Relaxed point defects in Hg3BeTe4 (P-43m)

Each is one defect in a periodic cell, named by the atoms that it adds and removes. Nearby atoms may have rearranged, and its site needn't be the most stable one. Unless it was free, the lattice is the bulk crystal's, which may come from another functional.

One interstitial Se atom (Be8Hg24SeTe32), relaxed in r2SCAN+rVV10 with the lattice free:
65
Lattice="12.6351 0.0608 0.0535 0.0609 12.6199 0.0612 12.7494 12.7418 12.7776" pbc="T T T"
Hg 3.112 3.007 0.033
Be 6.317 6.292 0.056
Be 12.672 6.366 0.138
Hg 9.375 9.416 0.089
Te 4.885 4.803 1.433
Te 11.224 4.906 1.436
Te 4.661 10.922 1.358
Te 7.726 7.692 1.545
Te 11.2 11.177 1.475
Te 14.046 14.067 1.594
Te 14.028 7.741 1.656
Se 6.69 13.136 1.896
Te 8.485 2.251 2.185
Hg 3.264 12.568 3.144
Hg 12.685 3.327 3.244
Hg 3.321 6.322 3.208
Hg 9.634 6.388 3.203
Hg 6.296 9.551 3.175
Hg 12.677 9.641 3.323
Hg 9.928 12.656 3.448
Hg 6.236 3.577 3.55
Te 7.831 11.289 4.825
Te 4.937 14.094 4.899
Te 14.141 5.003 4.979
Te 4.962 7.798 4.973
Te 11.256 7.844 4.996
Te 14.161 11.311 5.038
Te 7.894 5.137 5.123
Te 11.461 14.209 5.173
Hg 9.392 9.531 6.316
Be 6.39 12.662 6.334
Hg 15.775 9.478 6.429
Hg 15.826 15.775 6.424
Hg 9.548 15.82 6.49
Be 12.75 19.023 6.495
Be 12.787 12.712 6.559
Be 19.077 19.134 6.62
Te 11.244 11.211 7.783
Te 17.583 11.249 7.783
Te 17.581 17.584 7.847
Te 20.429 14.14 7.876
Te 11.317 17.571 7.905
Te 14.162 14.156 7.993
Te 14.15 20.429 7.981
Te 20.504 20.539 8.041
Hg 9.583 12.662 9.493
Hg 12.652 9.606 9.596
Hg 19.02 9.684 9.637
Hg 15.99 12.733 9.551
Hg 19.016 15.922 9.574
Hg 15.959 18.996 9.635
Hg 9.689 19.068 9.636
Hg 12.779 15.968 9.7
Te 14.148 11.322 11.262
Te 20.488 11.334 11.328
Te 11.303 14.099 11.254
Te 17.613 14.165 11.296
Te 20.471 17.66 11.293
Te 14.239 17.626 11.426
Te 17.652 20.467 11.356
Te 23.985 20.541 11.47
Hg 22.249 15.961 12.546
Hg 15.646 21.947 12.655
Be 18.936 25.198 12.753
Be 25.411 25.38 12.881
